Relaxed point defects in Al9InMg5Te20 (I-4)

Each is one defect in a periodic cell, named by the atoms that it adds and removes. Nearby atoms may have rearranged, and its site needn't be the most stable one. Unless it was free, the lattice is the bulk crystal's, which may come from another functional.

One Te vacancy (Al18In2Mg10Te39, charge +2), relaxed in r2SCAN+rVV10:
69
Lattice="0 0 11.8207 13.887 0 0 0 13.887 0" pbc="T T T"
Al 0.007 13.867 0.024
Al 2.827 5.564 0.056
Al 10.863 8.847 0.476
Te 6.163 2.053 1.242
Te 2.142 0.823 1.304
Te 10.445 3.652 1.307
Te 0.664 4.784 1.331
Te 7.747 11.82 1.256
Te 11.754 13.061 1.335
Te 4.93 6.376 1.412
Te 8.911 7.495 1.407
Te 13.225 9.164 1.403
Te 3.467 10.3 1.377
Mg 11.093 1.404 2.896
Al 1.394 2.77 2.896
Mg 2.801 12.54 2.933
Mg 5.583 4.145 2.972
Al 9.735 5.52 3.006
Mg 13.882 6.91 2.997
Al 4.17 8.342 2.976
Mg 8.251 9.751 3.037
Al 12.509 11.189 3.001
In 6.945 13.884 2.969
Te 13.328 1.984 4.47
Te 3.368 3.446 4.501
Te 0.592 11.933 4.544
Te 7.761 4.839 4.609
Te 11.686 6.264 4.591
Te 2.183 7.641 4.559
Te 6.07 9.108 4.618
Te 10.533 10.411 4.552
Te 9.013 0.795 4.661
Te 4.899 13.07 4.685
Al 12.513 4.088 5.8
Al 1.388 9.801 5.835
Al 4.118 1.357 5.928
Al 6.913 6.986 5.891
Al 9.769 12.52 5.947
Te 0.842 4.69 7.092
Te 13.09 8.961 7.101
Te 9.07 7.794 7.217
Te 2.024 0.534 7.305
Te 6.231 2.207 7.274
Te 10.51 3.25 7.269
Te 4.813 6.136 7.255
Te 3.457 10.506 7.299
Te 7.638 11.697 7.268
Te 11.895 13.282 7.302
Mg 9.12 5.3 8.352
In 0.601 7.015 8.45
Mg 6.937 0.006 8.861
Al 11.143 1.307 8.93
Al 5.483 4.156 8.866
Mg 4.244 8.343 8.877
Al 8.284 9.714 8.861
Mg 12.636 11.106 8.867
Al 2.791 12.483 8.9
Mg 1.368 2.66 8.957
Te 10.344 10.433 10.363
Te 9.127 0.672 10.474
Te 13.049 2.103 10.535
Te 3.547 3.468 10.482
Te 7.455 4.922 10.458
Te 6.404 8.942 10.495
Te 0.857 11.747 10.529
Te 4.769 13.191 10.473
Te 2.062 7.783 10.622
Al 8.327 2.801 11.794
Al 5.575 11.075 11.811

One Te vacancy (Al18In2Mg10Te39, charge -2), relaxed in r2SCAN+rVV10:
69
Lattice="0 0 11.8207 13.887 0 0 0 13.887 0" pbc="T T T"
Te 6.194 2.107 1.228
Te 12.91 8.947 1.163
Te 2.131 0.824 1.328
Te 10.455 3.681 1.314
Te 0.689 4.761 1.343
Te 7.744 11.83 1.264
Te 11.785 13.056 1.283
Te 4.918 6.383 1.375
Te 3.502 10.288 1.368
Te 8.786 7.516 1.547
Mg 11.15 1.411 2.842
Al 12.446 10.972 2.79
In 6.962 0.04 2.947
Al 1.374 2.779 2.934
Mg 13.842 6.985 2.895
Mg 2.763 12.499 2.914
Mg 5.632 4.215 2.97
Al 9.694 5.583 3.015
Al 4.188 8.324 2.993
Mg 8.275 9.735 3.057
Te 0.521 11.775 4.388
Te 13.297 2.013 4.507
Te 3.403 3.438 4.484
Te 2.157 7.651 4.513
Te 10.526 10.441 4.531
Te 9.061 0.855 4.633
Te 11.723 6.23 4.564
Te 4.89 13.094 4.637
Te 7.793 4.769 4.657
Te 6.109 9.02 4.672
Al 4.129 1.362 5.931
Al 12.613 4.141 5.946
Al 1.305 9.747 5.905
Al 9.801 12.562 5.907
Al 7.025 6.911 6.004
Te 0.924 4.91 7.071
Te 7.647 11.747 7.203
Te 2.027 0.547 7.288
Te 6.245 2.183 7.274
Te 4.851 6.127 7.261
Te 9.139 7.734 7.339
Te 13.153 8.961 7.253
Te 3.46 10.514 7.257
Te 11.868 13.369 7.32
Te 10.544 3.658 7.546
Mg 1.425 2.837 8.801
Al 8.359 9.765 8.8
Mg 6.971 0.003 8.865
Al 11.135 1.482 8.879
Al 5.61 4.199 8.873
Mg 4.046 8.283 8.886
Mg 12.453 11.066 8.868
Al 2.766 12.46 8.869
In 13.323 6.539 9.092
Mg 10.323 6.001 9.427
Te 7.649 4.962 10.344
Te 6.352 8.993 10.351
Te 4.761 13.182 10.449
Te 9.16 0.732 10.462
Te 13.144 2.115 10.466
Te 3.625 3.478 10.453
Te 1.902 7.618 10.48
Te 10.239 10.423 10.466
Te 0.811 11.735 10.477
Al 10.734 7.912 11.501
Al 8.348 2.89 11.753
Al 2.806 5.61 11.811
Al 5.591 11.054 11.78
Al 0.032 13.868 11.792

One Te vacancy (Al18In2Mg10Te39, charge +1, atomic moments summing to 0.5 μB), relaxed in r2SCAN+rVV10:
69
Lattice="0 0 11.8207 13.887 0 0 0 13.887 0" pbc="T T T"
Al 0.012 13.86 0.016
Al 2.817 5.597 0.066
Al 10.862 8.86 0.482
Te 6.162 2.045 1.24
Te 2.141 0.82 1.304
Te 10.429 3.654 1.311
Te 0.67 4.756 1.35
Te 7.752 11.821 1.261
Te 11.755 13.038 1.311
Te 4.938 6.359 1.441
Te 8.908 7.494 1.406
Te 13.224 9.15 1.417
Te 3.481 10.323 1.389
Mg 11.088 1.384 2.861
Al 1.391 2.758 2.915
Mg 2.808 12.548 2.94
Mg 5.585 4.127 2.982
Al 9.729 5.525 3.017
Mg 13.872 6.879 3.001
Al 4.17 8.344 2.969
Mg 8.241 9.743 3.036
Al 12.513 11.185 2.999
In 6.935 13.876 2.976
Te 13.297 1.957 4.442
Te 3.378 3.437 4.505
Te 2.158 7.697 4.538
Te 10.522 10.416 4.539
Te 0.588 11.971 4.527
Te 9.015 0.785 4.649
Te 7.753 4.847 4.627
Te 11.681 6.234 4.603
Te 6.06 9.117 4.627
Te 4.895 13.065 4.707
Al 12.502 4.046 5.821
Al 4.11 1.36 5.941
Al 6.903 7.001 5.908
Al 1.303 9.833 5.863
Al 9.78 12.518 5.952
Te 0.755 4.624 7.119
Te 13.063 8.941 7.11
Te 9.069 7.801 7.219
Te 2.025 0.543 7.328
Te 6.225 2.214 7.282
Te 10.461 3.21 7.254
Te 4.817 6.169 7.297
Te 3.435 10.492 7.306
Te 7.642 11.698 7.272
Te 11.9 13.273 7.32
In 1.245 7.207 8.017
Mg 9.106 5.287 8.319
Mg 12.654 11.054 8.844
Mg 6.935 0.01 8.86
Al 11.14 1.307 8.931
Al 5.464 4.162 8.877
Al 8.288 9.715 8.87
Al 2.791 12.473 8.891
Mg 1.352 2.693 8.963
Mg 4.131 8.34 8.988
Te 10.345 10.445 10.363
Te 9.12 0.672 10.477
Te 13.039 2.096 10.547
Te 3.54 3.479 10.499
Te 7.456 4.923 10.45
Te 6.391 8.952 10.486
Te 0.858 11.742 10.525
Te 4.769 13.187 10.467
Te 1.987 7.765 10.719
Al 8.322 2.805 11.788
Al 5.581 11.08 11.815

One Mg vacancy (Al18In2Mg9Te40, charge -1, atomic moments summing to 0.6 μB), relaxed in r2SCAN+rVV10:
69
Lattice="0 0 11.8207 13.887 0 0 0 13.887 0" pbc="T T T"
Al 13.885 13.884 0
Al 2.769 5.579 0.114
Al 11.127 8.302 0.131
Te 6.128 2.059 1.243
Te 7.759 11.825 1.24
Te 2.12 0.83 1.315
Te 11.762 13.068 1.318
Te 10.382 3.584 1.382
Te 4.94 6.392 1.386
Te 8.948 7.491 1.395
Te 3.499 10.315 1.377
Te 13.208 8.993 1.531
Te 0.695 4.928 1.572
Mg 11.134 1.376 2.934
Al 1.374 2.802 2.908
Al 12.505 11.077 2.885
Mg 2.753 12.519 2.936
Mg 5.573 4.19 2.972
Al 9.751 5.57 3.02
Al 4.142 8.324 2.999
Mg 8.32 9.694 2.975
In 6.944 13.885 2.954
Te 11.871 6.239 4.349
Te 2.057 7.608 4.367
Te 13.336 1.993 4.523
Te 3.369 3.438 4.532
Te 10.525 10.443 4.528
Te 0.547 11.873 4.506
Te 7.768 4.817 4.593
Te 6.118 9.063 4.589
Te 9.004 0.812 4.667
Te 4.886 13.067 4.668
Al 12.517 4.171 5.79
Al 1.354 9.7 5.774
Al 4.114 1.347 5.934
Al 6.939 6.939 5.907
Al 9.774 12.53 5.934
Te 0.788 4.89 7.131
Te 13.089 8.989 7.128
Te 4.79 6.135 7.213
Te 9.087 7.751 7.208
Te 2.014 0.55 7.319
Te 6.221 2.195 7.279
Te 10.451 3.397 7.268
Te 3.424 10.477 7.256
Te 7.666 11.694 7.285
Te 11.867 13.333 7.329
Al 5.494 4.184 8.849
Al 8.381 9.694 8.849
Mg 6.944 0.003 8.863
Al 11.127 1.439 8.885
Mg 1.355 2.789 8.864
Mg 9.736 5.585 8.858
In 13.881 6.94 8.864
Mg 4.15 8.303 8.862
Mg 12.529 11.089 8.872
Al 2.749 12.443 8.873
Te 7.493 4.919 10.398
Te 6.391 8.956 10.409
Te 4.749 13.157 10.438
Te 9.134 0.717 10.455
Te 13.08 2.147 10.52
Te 3.535 3.499 10.469
Te 10.346 10.361 10.461
Te 0.811 11.738 10.518
Te 11.836 6.142 10.601
Te 2.049 7.734 10.593
Al 8.296 2.83 11.794
Al 5.591 11.055 11.796

One Al vacancy (Al17In2Mg10Te40, charge -2, atomic moments summing to 0.5 μB), relaxed in r2SCAN+rVV10:
69
Lattice="0 0 11.8207 13.887 0 0 0 13.887 0" pbc="T T T"
Al 2.795 5.551 0.005
Al 11.091 8.333 0.008
Te 6.124 2.063 1.226
Te 7.763 11.831 1.225
Te 1.623 0.67 1.316
Te 12.289 13.235 1.324
Te 10.403 3.551 1.395
Te 0.712 4.729 1.385
Te 4.908 6.38 1.366
Te 8.975 7.505 1.366
Te 13.176 9.163 1.379
Te 3.488 10.338 1.399
In 6.939 0.001 2.931
Mg 11.191 1.296 2.924
Al 1.389 2.68 2.936
Mg 0 6.948 2.922
Mg 8.334 9.71 2.945
Al 12.496 11.212 2.933
Mg 2.698 12.595 2.919
Mg 5.553 4.178 2.951
Al 9.713 5.538 2.958
Al 4.173 8.347 2.959
Te 3.373 3.429 4.521
Te 11.682 6.29 4.527
Te 2.206 7.592 4.53
Te 10.515 10.452 4.519
Te 9.015 0.789 4.62
Te 13.301 2.083 4.585
Te 7.742 4.833 4.563
Te 6.149 9.047 4.56
Te 0.593 11.795 4.576
Te 4.872 13.092 4.625
Al 12.489 4.185 5.907
Al 6.947 6.942 5.927
Al 1.404 9.7 5.908
Al 9.762 12.534 5.947
Al 4.125 1.348 5.951
Te 10.344 3.409 7.213
Te 0.794 4.902 7.156
Te 13.095 8.99 7.154
Te 3.55 10.481 7.209
Te 2.059 0.535 7.314
Te 6.261 2.18 7.273
Te 4.828 6.121 7.269
Te 9.065 7.772 7.264
Te 7.626 11.711 7.273
Te 11.829 13.353 7.308
Mg 6.945 0.001 8.918
Al 11.18 1.516 8.88
Mg 1.209 2.708 8.889
Al 5.513 4.135 8.87
Mg 9.729 5.559 8.868
In -0.001 6.946 8.887
Mg 4.157 8.332 8.87
Al 8.369 9.752 8.868
Mg 12.678 11.182 8.886
Al 2.709 12.368 8.88
Te 9.166 0.709 10.448
Te 3.511 3.439 10.426
Te 7.496 4.899 10.429
Te 6.392 8.98 10.433
Te 10.377 10.442 10.422
Te 4.724 13.172 10.446
Te 13.008 2.145 10.479
Te 0.886 11.721 10.478
Te 11.835 6.131 10.612
Te 2.053 7.754 10.612
Al 8.319 2.792 11.791
Al 5.571 11.091 11.79

One In vacancy (Al18InMg10Te40, charge -3), relaxed in r2SCAN+rVV10:
69
Lattice="0 0 11.8207 13.887 0 0 0 13.887 0" pbc="T T T"
Te 2.118 0.826 1.325
Te 6.154 2.078 1.254
Te 10.411 3.595 1.343
Te 3.472 10.296 1.345
Te 7.731 11.809 1.258
Te 11.777 13.063 1.323
Te 0.733 4.764 1.356
Te 4.928 6.371 1.404
Te 8.958 7.521 1.404
Te 13.155 9.125 1.351
Mg 11.135 1.388 2.905
Al 1.379 2.79 2.939
Al 12.504 11.095 2.938
Mg 2.75 12.498 2.912
In 6.936 -0.001 2.955
Mg 5.555 4.192 2.995
Al 9.73 5.562 2.968
Mg 13.885 6.944 2.955
Al 4.146 8.326 2.969
Mg 8.333 9.694 3.001
Te 13.31 2.008 4.502
Te 0.574 11.865 4.505
Te 9.021 0.784 4.646
Te 3.354 3.462 4.558
Te 7.765 4.825 4.586
Te 11.703 6.207 4.553
Te 2.178 7.671 4.559
Te 6.117 9.052 4.581
Te 10.538 10.413 4.566
Te 4.864 13.09 4.657
Al 6.939 6.94 5.945
Al 9.787 12.516 5.949
Al 4.102 1.365 5.951
Al 12.616 4.118 5.969
Al 1.264 9.758 5.978
Te 9.071 7.748 7.245
Te 6.242 2.187 7.261
Te 10.399 3.353 7.275
Te 0.634 5.054 7.309
Te 4.809 6.143 7.252
Te 13.253 8.827 7.336
Te 3.486 10.533 7.272
Te 7.648 11.705 7.266
Te 11.862 13.296 7.348
Te 2.026 0.593 7.354
Mg 1.351 2.941 8.79
Mg 12.534 10.953 8.795
Mg 6.946 0.004 8.865
Al 11.125 1.422 8.877
Al 5.518 4.179 8.851
Mg 9.878 5.595 8.932
Mg 4.003 8.296 8.939
Al 8.362 9.704 8.851
Al 2.763 12.462 8.877
Te 7.534 4.917 10.375
Te 11.996 6.301 10.409
Te 1.883 7.569 10.404
Te 6.349 8.965 10.38
Te 9.132 0.701 10.468
Te 13.088 2.129 10.477
Te 3.589 3.453 10.456
Te 10.294 10.425 10.453
Te 0.802 11.756 10.482
Te 4.76 13.182 10.463
Al 0.005 0.001 11.784
Al 8.313 2.842 11.776
Al 2.82 5.673 11.757
Al 11.068 8.208 11.755
Al 5.574 11.043 11.778

One In vacancy (Al18InMg10Te40, charge -2, atomic moments summing to 0.6 μB), relaxed in r2SCAN+rVV10:
69
Lattice="0 0 11.8207 13.887 0 0 0 13.887 0" pbc="T T T"
Te 2.111 0.824 1.34
Te 6.158 2.081 1.257
Te 10.433 3.605 1.341
Te 0.697 4.77 1.335
Te 13.169 9.119 1.336
Te 3.447 10.273 1.326
Te 7.725 11.8 1.266
Te 4.875 6.38 1.37
Te 8.987 7.514 1.388
Te 11.777 13.065 1.35
Mg 11.144 1.404 2.927
Al 1.376 2.805 2.935
Al 12.503 11.08 2.94
Mg 2.737 12.483 2.913
In 6.937 0 2.953
Mg 5.539 4.204 2.977
Al 9.747 5.565 2.971
Mg 13.881 6.946 2.953
Al 4.133 8.324 2.97
Mg 8.348 9.684 2.997
Te 13.32 2.055 4.531
Te 0.567 11.836 4.525
Te 9.021 0.78 4.647
Te 3.338 3.484 4.564
Te 7.762 4.833 4.56
Te 11.712 6.238 4.576
Te 2.171 7.653 4.569
Te 6.116 9.052 4.564
Te 10.557 10.387 4.585
Te 4.855 13.098 4.643
Al 4.098 1.371 5.942
Al 6.943 6.942 5.926
Al 9.784 12.509 5.943
Al 12.588 4.152 6.003
Al 1.311 9.748 5.992
Te 4.818 6.131 7.243
Te 9.065 7.749 7.248
Te 2.018 0.571 7.331
Te 6.241 2.185 7.253
Te 10.39 3.355 7.282
Te 0.682 5.03 7.349
Te 3.514 10.54 7.271
Te 7.64 11.702 7.255
Te 11.868 13.313 7.325
Te 13.301 8.823 7.421
Mg 1.357 2.863 8.817
Al 5.526 4.17 8.847
Al 8.356 9.713 8.845
Mg 12.516 11.015 8.811
Mg 6.945 0 8.863
Al 11.114 1.414 8.882
Mg 9.821 5.583 8.93
Mg 4.079 8.307 8.902
Al 2.773 12.468 8.882
Te 1.885 7.596 10.343
Te 7.514 4.921 10.399
Te 11.991 6.317 10.354
Te 6.369 8.953 10.401
Te 9.127 0.698 10.474
Te 13.077 2.119 10.484
Te 3.587 3.438 10.452
Te 10.287 10.446 10.451
Te 0.808 11.76 10.482
Te 4.761 13.182 10.472
Al 2.781 5.632 11.727
Al 11.079 8.24 11.732
Al 8.32 2.842 11.787
Al 5.57 11.038 11.783
Al -0.001 13.883 11.802

One interstitial Te atom (Al18In2Mg10Te41, charge -2), loosely relaxed in r2SCAN+rVV10:
71
Lattice="0 0 11.8207 13.887 0 0 0 13.887 0" pbc="T T T"
Al 0.039 0.163 0.026
Al 5.685 11.184 0.03
Al 2.976 5.422 0.144
Te 11.766 13.193 1.242
Te 10.461 3.603 1.287
Te 0.762 4.634 1.345
Te 13.268 9.184 1.256
Te 3.557 10.31 1.341
Te 7.869 11.854 1.302
Te 6.313 2.189 1.369
Te 9.031 7.541 1.382
Te 2.125 0.857 1.474
Te 5.051 6.337 1.49
Mg 13.869 6.891 2.742
Al 12.538 11.205 2.763
Mg 11.189 1.451 2.932
Al 9.683 5.509 2.917
Al 4.148 8.325 2.948
Mg 2.841 12.476 2.939
In 7.072 0.051 2.985
Mg 8.221 9.685 2.98
Al 1.432 2.797 3.067
Mg 5.641 4.197 3.126
Te 10.507 10.606 4.271
Te 11.732 6.127 4.396
Te 2.099 7.536 4.4
Te 0.57 11.816 4.45
Te 13.361 2.001 4.603
Te 3.415 3.497 4.634
Te 6.046 9.068 4.629
Te 4.954 13.152 4.622
Te 9.126 0.891 4.705
Te 7.821 4.841 4.68
Al 0.734 9.457 5.6
Al 12.566 4.139 5.918
Al 10.069 12.62 5.886
Al 4.164 1.378 6.002
Al 6.841 6.934 5.973
Te 12.302 8.857 6.718
Te 0.793 5.028 7.154
Te 8.008 11.72 7.175
Te 6.295 2.141 7.325
Te 10.481 3.377 7.328
Te 8.967 7.714 7.266
Te 12.113 13.332 7.347
Te 2.09 0.643 7.424
Te 4.763 6.233 7.392
Te 4.574 11.373 7.758
Te 1.749 9.537 7.95
In 0.035 7.333 8.638
Mg 12.879 10.889 8.637
Mg 6.541 13.538 8.739
Al 11.146 1.348 8.896
Mg 1.394 2.926 8.871
Al 5.558 4.173 8.858
Mg 9.798 5.595 8.897
Al 8.493 9.762 8.857
Mg 4.24 8.653 8.961
Al 3.021 12.775 9.201
Te 9.02 0.67 10.292
Te 10.542 10.454 10.34
Te 7.548 4.933 10.416
Te 13.07 2.232 10.468
Te 3.661 3.352 10.484
Te 11.983 6.258 10.496
Te 6.562 9.064 10.527
Te 0.881 11.965 10.552
Te 2.225 7.486 10.723
Te 4.856 13.514 10.986
Al 8.38 2.787 11.701
Al 11.131 8.352 11.789

One interstitial Te atom (Al18In2Mg10Te41, charge -1, atomic moments summing to 0.6 μB), relaxed in r2SCAN+rVV10:
71
Lattice="0 0 11.8207 13.887 0 0 0 13.887 0" pbc="T T T"
Al 0.094 0.122 0.023
Al 5.709 11.173 0.015
Al 2.961 5.42 0.135
Te 6.26 2.168 1.319
Te 0.764 4.601 1.334
Te 13.2 9.203 1.298
Te 3.564 10.356 1.33
Te 7.882 11.883 1.278
Te 11.804 13.184 1.258
Te 2.2 0.824 1.439
Te 10.468 3.627 1.359
Te 9.006 7.545 1.397
Te 5.05 6.332 1.457
Mg 13.859 6.87 2.704
Al 12.475 11.207 2.836
Al 4.159 8.337 2.898
In 7.054 0.062 2.968
Mg 11.193 1.432 2.952
Al 1.461 2.756 3.039
Al 9.702 5.556 2.961
Mg 8.232 9.712 2.964
Mg 2.83 12.474 2.982
Mg 5.656 4.193 3.104
Te 2.114 7.517 4.342
Te 11.763 6.156 4.43
Te 10.454 10.593 4.393
Te 0.55 11.805 4.479
Te 13.388 1.979 4.592
Te 3.423 3.501 4.618
Te 6.046 9.081 4.582
Te 4.969 13.144 4.647
Te 9.083 0.911 4.698
Te 7.82 4.872 4.684
Al 0.745 9.422 5.521
Al 12.596 4.128 5.9
Al 4.189 1.388 5.978
Al 6.843 6.976 5.955
Al 9.883 12.632 5.953
Te 12.367 8.849 6.772
Te 0.815 4.995 7.167
Te 8.962 7.794 7.243
Te 6.319 2.243 7.274
Te 10.496 3.397 7.31
Te 7.767 11.791 7.28
Te 11.996 13.324 7.342
Te 2.12 0.584 7.369
Te 4.753 6.233 7.354
Te 4.293 10.956 7.561
Te 1.71 9.505 7.895
Mg 12.836 10.94 8.662
Mg 1.434 2.868 8.846
Mg 9.786 5.638 8.847
In 0.02 7.215 8.762
Mg 6.982 0.057 8.907
Al 11.218 1.414 8.89
Al 5.567 4.22 8.852
Al 8.431 9.794 8.88
Mg 4.23 8.466 9.061
Al 3.049 12.663 9.065
Te 10.504 10.469 10.34
Te 7.561 4.968 10.405
Te 9.204 0.745 10.456
Te 13.138 2.218 10.482
Te 3.674 3.373 10.457
Te 11.91 6.218 10.55
Te 0.921 11.931 10.51
Te 6.554 9.031 10.561
Te 4.93 13.429 10.736
Te 2.174 7.542 10.802
Al 8.383 2.873 11.771
Al 11.087 8.363 11.795

One interstitial Te atom (Al18In2Mg10Te41, charge -3, atomic moments summing to 0.5 μB), relaxed in r2SCAN+rVV10:
71
Lattice="0 0 11.8207 13.887 0 0 0 13.887 0" pbc="T T T"
Al 0.045 0.152 0.011
Al 5.684 11.201 0.002
Al 3.021 5.478 0.124
Te 13.231 9.13 1.22
Te 11.765 13.185 1.206
Te 10.423 3.561 1.336
Te 0.801 4.647 1.314
Te 3.583 10.321 1.349
Te 7.863 11.853 1.289
Te 6.299 2.208 1.39
Te 8.977 7.544 1.431
Te 2.124 0.861 1.463
Te 5.093 6.319 1.526
Mg 13.857 6.871 2.729
Al 12.534 11.178 2.706
Mg 11.184 1.408 2.943
Al 9.666 5.502 2.936
Al 4.153 8.316 2.943
Mg 2.845 12.485 2.929
In 7.068 0.049 2.981
Mg 8.173 9.702 3
Al 1.433 2.805 3.051
Mg 5.637 4.192 3.183
Te 10.475 10.66 4.203
Te 11.734 6.095 4.389
Te 2.102 7.506 4.366
Te 0.561 11.795 4.382
Te 13.37 1.994 4.587
Te 4.953 13.144 4.63
Te 9.119 0.89 4.718
Te 3.393 3.491 4.66
Te 7.823 4.839 4.72
Te 6.016 9.076 4.663
Al 0.728 9.43 5.554
Al 12.592 4.13 5.938
Al 10.107 12.621 5.88
Al 4.155 1.366 6.016
Al 6.84 6.943 5.992
Te 12.291 8.889 6.588
Te 0.727 5.107 7.218
Te 8.06 11.731 7.177
Te 6.286 2.142 7.331
Te 10.483 3.345 7.313
Te 8.983 7.709 7.257
Te 2.081 0.657 7.447
Te 4.755 6.245 7.396
Te 12.135 13.295 7.375
Te 1.815 9.649 7.827
Te 4.691 11.463 7.815
Mg 12.987 10.773 8.585
Mg 1.371 2.98 8.847
In 13.804 7.476 8.803
Al 8.529 9.765 8.847
Mg 6.568 13.544 8.772
Al 11.159 1.332 8.891
Al 5.542 4.179 8.857
Mg 9.78 5.565 8.882
Mg 4.238 8.697 8.935
Al 3.028 12.778 9.213
Te 9.021 0.678 10.299
Te 10.604 10.38 10.31
Te 7.528 4.937 10.411
Te 13.072 2.226 10.47
Te 3.643 3.374 10.475
Te 6.579 9.079 10.503
Te 11.829 6.086 10.618
Te 0.902 11.949 10.562
Te 2.322 7.555 10.728
Te 4.848 13.546 11.019
Al 8.362 2.796 11.707
Al 11.078 8.259 11.784

One interstitial Mg atom (Al18In2Mg11Te40, charge +2), relaxed in r2SCAN+rVV10:
71
Lattice="0 0 11.8207 13.887 0 0 0 13.887 0" pbc="T T T"
Al 2.85 5.62 0.034
Al 11.04 8.267 0.035
Al 0.002 13.886 -0.001
Te 6.116 2.065 1.246
Te 7.771 11.826 1.244
Te 2.14 0.822 1.295
Te 0.708 4.777 1.331
Te 13.181 9.115 1.329
Te 11.751 13.067 1.299
Te 10.376 3.601 1.351
Te 4.957 6.405 1.391
Te 8.933 7.488 1.393
Te 3.514 10.289 1.353
Mg 10.981 1.353 2.843
Mg 2.909 12.538 2.843
In 6.941 0.001 2.927
Al 1.496 2.812 2.858
Al 12.39 11.076 2.86
Mg 5.599 4.2 2.959
Al 9.691 5.547 2.983
Mg 0.001 6.946 2.956
Al 4.196 8.341 2.983
Mg 8.289 9.691 2.96
Te 13.238 2.193 4.349
Te 0.652 11.692 4.348
Te 3.369 3.49 4.544
Te 11.686 6.281 4.544
Te 2.203 7.604 4.547
Te 10.519 10.391 4.547
Te 7.766 4.804 4.601
Te 6.124 9.075 4.599
Te 8.985 0.811 4.677
Te 4.902 13.074 4.682
Mg 0.003 -0.001 5.906
Al 4.226 1.404 5.871
Al 6.945 6.941 5.908
Al 9.664 12.482 5.867
Al 12.483 4.224 5.951
Al 1.405 9.662 5.952
Te 0.812 4.903 7.14
Te 13.075 8.988 7.141
Te 4.812 6.125 7.221
Te 9.077 7.765 7.22
Te 6.285 2.203 7.275
Te 10.394 3.37 7.275
Te 3.495 10.521 7.273
Te 7.608 11.687 7.276
Te 2.194 0.652 7.471
Te 11.696 13.239 7.467
Al 5.546 4.196 8.837
Al 8.339 9.691 8.838
Mg 6.945 0.001 8.866
Mg 9.691 5.6 8.862
In 13.883 6.943 8.892
Mg 4.198 8.291 8.861
Al 11.078 1.496 8.959
Mg 1.352 2.908 8.976
Mg 12.535 10.983 8.977
Al 2.81 12.391 8.96
Te 7.486 4.952 10.426
Te 6.402 8.93 10.43
Te 9.116 0.705 10.49
Te 13.068 2.136 10.522
Te 3.599 3.51 10.469
Te 10.288 10.373 10.467
Te 0.823 11.745 10.524
Te 4.774 13.179 10.488
Te 11.825 6.113 10.579
Te 2.062 7.769 10.572
Al 8.269 2.846 11.785
Al 5.62 11.039 11.784

One interstitial Al atom (Al19In2Mg10Te40, charge +3), relaxed in r2SCAN+rVV10:
71
Lattice="0 0 11.8207 13.887 0 0 0 13.887 0" pbc="T T T"
Al 2.77 5.6 0.003
Al 11.045 8.331 0.036
Te 6.071 2.065 1.159
Te 7.73 11.814 1.207
Te 2.105 0.829 1.309
Te 10.396 3.578 1.315
Te 0.658 4.756 1.349
Te 11.735 13.053 1.284
Te 4.886 6.412 1.356
Te 8.914 7.51 1.382
Te 13.164 9.161 1.354
Te 3.442 10.302 1.374
Mg 11.245 1.41 2.808
Mg 5.375 4.142 2.834
In 6.735 13.842 2.809
Al 1.368 2.772 2.906
Al 9.792 5.563 2.874
Mg 13.88 6.973 2.923
Al 12.476 11.14 2.933
Mg 2.699 12.503 2.912
Al 4.101 8.333 2.975
Mg 8.272 9.715 2.975
Te 9.007 0.702 4.491
Te 13.312 1.996 4.531
Te 7.662 4.878 4.453
Te 11.647 6.296 4.54
Te 10.472 10.476 4.517
Te 0.524 11.892 4.528
Te 3.319 3.48 4.551
Te 2.144 7.627 4.568
Te 6.091 9.023 4.566
Te 4.862 13.022 4.665
Al 12.538 4.165 5.749
Al 4.044 1.317 5.807
Al 8.316 2.785 5.944
Al 1.322 9.769 5.867
Al 6.868 7.003 6.016
Al 9.756 12.465 6.045
Te 13.021 9.021 7.114
Te 0.704 4.893 7.161
Te 4.739 6.101 7.216
Te 9.059 7.782 7.195
Te 3.443 10.52 7.239
Te 7.578 11.679 7.242
Te 2.049 0.577 7.311
Te 11.87 13.355 7.283
Te 6.177 2.127 7.377
Te 10.435 3.444 7.388
In 13.839 7.007 8.849
Mg 4.116 8.337 8.842
Mg 1.329 2.779 8.853
Al 5.493 4.287 8.92
Al 8.307 9.707 8.853
Mg 12.502 11.104 8.88
Al 2.748 12.451 8.864
Al 11.092 1.296 8.961
Mg 9.652 5.754 8.97
Mg 6.949 13.719 8.991
Te 3.533 3.474 10.436
Te 6.348 8.935 10.409
Te 10.273 10.413 10.432
Te 9.101 0.675 10.514
Te 13.037 2.135 10.484
Te 7.472 4.957 10.466
Te 0.8 11.755 10.478
Te 4.697 13.164 10.482
Te 11.829 6.157 10.602
Te 2.013 7.766 10.565
Al 8.272 2.826 11.782
Al 5.538 11.028 11.789
Al 13.874 13.877 11.796
